Relaxed structures: amorphous Zr64Ti36 oxide

A learned potential made each cell by melting and quenching, and DFT then relaxed it at 0 K.

A cell of the glass, with its volume free (O66Ti12Zr21), relaxed in r2SCAN+rVV10:
99
Lattice="10.6336 0 0 0 10.6336 0 0 0 10.6336" pbc="T T T"
O 9.306 4.795 0.025
O 1.982 4.216 0.171
O 8.209 7.988 0.211
Ti 5.078 10.238 0.199
Zr 2.454 2.219 0.503
O 6.065 6.633 0.503
Zr 7.711 1.315 0.645
O 6.942 4.106 0.635
Ti 8.119 6.206 0.649
Ti 5.187 4.675 0.692
Zr 0.313 4.814 1.143
O 5.8 1.099 1.227
O 4.272 3.127 1.158
O 3.566 6.145 1.309
Zr 9.765 8.885 1.34
O 5.268 9.044 1.54
O 9.922 6.736 1.586
O 8.493 10.406 1.682
O 0.57 2.769 1.758
O 2.957 0.919 2.054
O 8.189 2.444 2.289
O 0.746 9.758 2.255
O 7.541 6.243 2.451
Zr 5.513 7.296 2.455
O 5.291 5.063 2.557
O 1.278 5.619 2.766
Zr 4.724 1.712 2.888
O 9.545 4.565 3.028
Zr 7.298 4.281 3.088
Ti 2.053 10.408 3.215
Zr 3.169 5.181 3.315
O 3.196 8.931 3.302
Zr 9.943 2.446 3.385
O 9.239 8.346 3.394
O 3.176 3.195 3.489
Zr 10.168 6.528 3.676
O 6.14 0.243 3.798
O 5.834 2.973 3.98
O 1.044 1.249 4.081
O 6.461 8.09 4.079
O 4.168 6.7 4.239
Zr 7.869 9.731 4.198
O 9.196 0.7 4.385
O 3.658 0.959 4.6
O 1.202 7.168 4.742
O 6.648 5.281 4.81
O 8.248 3.294 4.851
Ti 2.762 8.264 4.933
Zr 2.271 2.608 5.249
O 1.664 9.734 5.173
O 0.092 3.021 5.349
O 2.294 4.687 5.29
Zr 5.213 0.094 5.622
Zr 0.029 0.258 5.746
O 10.008 5.629 5.691
Zr 5.833 6.903 5.74
O 4.427 8.83 5.845
Zr 6.211 3.535 5.931
O 9.616 9.16 5.859
O 7.082 9.925 6.093
Ti 9.338 3.992 6.16
O 7.805 7.067 6.319
Zr 1.355 6.02 6.544
O 6.291 1.617 6.627
O 2.812 7.337 6.714
O 3.651 2.561 6.773
O 4.985 4.884 6.81
O 1.286 1.375 6.989
Ti 9.047 7.992 7.109
O 7.718 4.113 7.201
O 9.326 0.806 7.526
O 5.505 7.44 7.701
O 4.611 10.503 7.686
O 0.116 7.344 7.816
Ti 3.932 8.579 7.897
Zr 7.32 0.403 7.985
O 10.009 3.596 8.004
Ti 3.761 4.103 8.065
O 2.194 4.962 8.107
O 2.201 9.538 8.232
Zr 2.947 0.955 8.275
O 8.063 8.943 8.298
Ti 10.421 1.891 8.637
O 7.06 2.17 9.177
O 3.478 2.682 9.236
Zr 8.107 3.927 9.21
O 2.978 7.431 9.224
Ti 1.162 8.151 9.184
O 7.58 5.955 9.283
Zr 6.631 7.823 9.424
O 1.26 1.442 9.609
O 4.423 5.024 9.618
O 4.866 8.832 9.581
O 6.821 10.375 9.935
O 9.335 2.077 10.066
O 0.15 9.161 10.204
O 3.548 0.445 10.27
Ti 2.756 5.947 10.277
O 1.03 6.542 10.39

A cell of the glass, with its volume free (O66Ti12Zr21), relaxed in r2SCAN+rVV10:
99
Lattice="10.6218 0 0 0 10.6218 0 0 0 10.6218" pbc="T T T"
Ti 4.944 10.554 0.008
O 5.064 6.191 0.066
Zr 8.849 4.424 0.18
Zr 3.184 7.637 0.213
O 2.718 4.188 0.346
O 9.784 8.61 0.386
O 2.048 9.548 0.379
O 5.185 3.351 0.596
O 0.282 4.119 0.817
O 1.377 6.752 0.753
O 6.392 0.612 0.935
O 7.105 4.934 1.19
Zr 8.121 10.006 1.335
O 9.375 5.969 1.493
O 1.659 1.745 1.726
Zr 6.798 2.589 1.769
Zr 10.535 7.554 1.926
O 4.102 10.315 1.881
Zr 5.375 5.731 2.126
O 3.735 7.244 2.151
O 8.486 1.128 2.279
O 8.654 3.494 2.264
Zr 1.734 3.665 2.279
Zr 2.104 10.541 2.283
O 3.555 4.703 2.835
Ti 8.202 5.327 2.836
O 7.027 6.853 2.769
O 9.267 9.087 2.806
O 6.18 4.083 3.119
O 1.161 8.794 3.144
O 6.738 9.427 3.084
O 5.466 1.708 3.425
Ti 9.601 2.139 3.451
O 0.123 3.641 3.672
O 0.259 0.623 3.819
O 9.427 6.837 3.757
Zr 5.064 10.407 3.772
O 1.254 5.947 3.891
Ti 7.892 8.137 3.871
O 2.6 2.734 4.043
O 3.002 0.152 4.198
O 5.095 6.116 4.203
Zr 3.137 6.701 4.176
Zr 4.576 3.511 4.32
Ti 10.55 9.592 4.474
O 8.492 4.793 4.582
O 8.558 2.037 4.843
O 3.971 8.478 4.802
Ti 10.339 5.437 4.869
O 8.799 9.375 5.219
Ti 2.489 1.521 5.382
O 7.07 7.563 5.435
O 6.085 3.965 5.626
O 3.598 4.976 5.724
O 0.992 9.277 5.918
O 5.588 10.274 5.878
O 4.099 2.212 5.956
Zr 5.936 5.9 6.081
Zr 7.985 3.382 6.233
O 10.435 6.853 6.245
O 1.001 2.061 6.266
O 10.019 4.379 6.458
O 2.619 7.093 6.572
Zr 7.274 9.292 6.644
Zr 3.913 9.032 6.74
O 7.613 5.307 7.036
O 3.134 0.312 7.261
Ti 1.023 7.989 7.347
O 6.599 2.311 7.475
Ti 3.218 5.382 7.475
O 5.641 8.311 7.614
O 9.125 2.396 7.735
Ti 0.342 2.918 7.71
Zr 4.668 1.714 7.893
O 5.025 5.883 7.884
Zr 9.314 5.977 7.863
O 8.354 10.369 7.881
O 1.698 4.378 7.968
O 8.263 7.908 8.069
O 2.587 8.733 8.375
O 4.108 3.554 8.496
O 0.197 9.465 8.469
O 0.348 6.891 8.766
Zr 7.792 1.409 8.934
O 0.938 1.727 8.938
O 5.908 0.426 8.991
O 10.033 4.431 9.07
Zr 1.893 10.587 9.146
O 2.973 6.157 9.331
Ti 9.193 9.186 9.294
Zr 6.433 7.311 9.383
O 7.96 5.914 9.576
O 3.632 0.94 9.8
Zr 1.187 5.206 9.925
Ti 4.297 4.401 10.126
O 8.939 0.205 10.243
O 4.75 8.786 10.183
O 7.321 8.721 10.424
O 7.784 2.736 10.461

A cell of the glass, with its volume free (O66Ti12Zr21), relaxed in r2SCAN+rVV10:
99
Lattice="10.619 0 0 0 10.619 0 0 0 10.619" pbc="T T T"
O 7.556 7.147 0.242
Ti 0.328 9.78 0.171
O 5.238 7.747 0.268
O 9.805 3.555 0.367
O 7.353 4.644 0.423
Ti 1.47 5.659 0.54
O 7.214 2.081 0.7
O 4.077 10.023 0.708
O 0.795 0.859 0.846
O 3.122 6.425 0.9
O 1.737 8.734 0.938
Zr 5.708 3.372 1.224
O 10.525 6.327 1.159
Zr 5.992 9.455 1.306
Zr 2.879 0.98 1.508
Zr 9.009 7.554 1.57
O 4.006 2.604 1.762
Zr 8.718 3.222 2.001
O 5.432 5.431 2.022
O 10.301 9.12 2.104
O 1.862 4.82 2.226
O 7.835 9.21 2.31
O 5.864 0.555 2.582
O 9.243 1.475 2.632
Zr 3.606 5.761 2.856
O 5.256 8.394 2.882
Ti 1.415 8.731 2.93
O 2.584 10.117 2.926
O 1.638 1.795 3.145
O 6.944 3.744 3.073
O 8.212 6.321 3.136
O 9.931 4.169 3.309
O 2.82 7.484 3.439
Zr 9.102 10.327 3.432
Ti 6.641 5.538 3.657
Zr 1.343 3.652 3.754
O 0.288 7.431 4.179
O 0.436 9.969 4.194
Ti 5.775 0.813 4.318
O 3.349 4.239 4.278
Ti 4.417 8.267 4.447
O 4.001 1.357 4.487
O 5.057 6.393 4.489
Zr 2.102 0.524 4.833
O 7.702 0.738 4.85
Zr 9.463 5.611 4.892
O 8.884 8.953 5.066
O 2.969 9.292 5.115
O 5.706 9.726 5.118
O 0.64 4.735 5.339
O 7.243 5.659 5.424
O 1.86 2.481 5.615
O 5.935 2.509 5.556
Ti 0.041 8.437 5.692
Zr 3.967 3.029 5.852
O 9.027 3.945 6.111
Zr 7.482 9.684 6.305
Zr 7.779 2.365 6.453
O 9.901 6.843 6.467
O 4.31 7.86 6.475
O 0.99 10.086 6.503
O 9.706 1.488 6.591
Zr 0.301 3.253 6.816
O 3.334 0.42 6.859
O 4.554 4.781 6.87
Zr 5.667 6.435 6.886
O 1.508 7.786 6.99
Ti 2.917 9.157 7.015
O 6.868 8.116 7.389
O 7.227 0.642 7.49
O 1.672 4.954 7.605
O 9.199 9.359 7.688
Ti 10.494 0.209 7.897
O 3.62 2.785 7.91
Ti 0.7 6.451 7.982
O 1.09 1.71 8.114
O 7.614 3.019 8.424
O 10.253 3.721 8.618
Ti 3.699 0.997 8.691
Zr 3.445 4.671 8.742
O 6.99 5.938 8.708
O 3.636 9.436 8.711
O 9.609 6.346 8.934
O 4.504 6.482 8.867
Zr 8.198 7.959 9.025
O 0.995 9.818 9.143
O 5.319 1.222 9.339
Zr 8.576 4.546 9.404
O 9.566 0.923 9.493
Zr 7.376 1.058 9.54
O 1.733 6.803 9.501
Zr 0.645 2.371 9.982
O 2.7 1.558 10.129
O 7.107 9.753 10.093
O 1.882 4.128 10.169
O 4.912 4.378 10.226
Ti 5.922 6.062 10.323
Zr 3.358 8.217 10.328
O 9.536 8.647 10.41
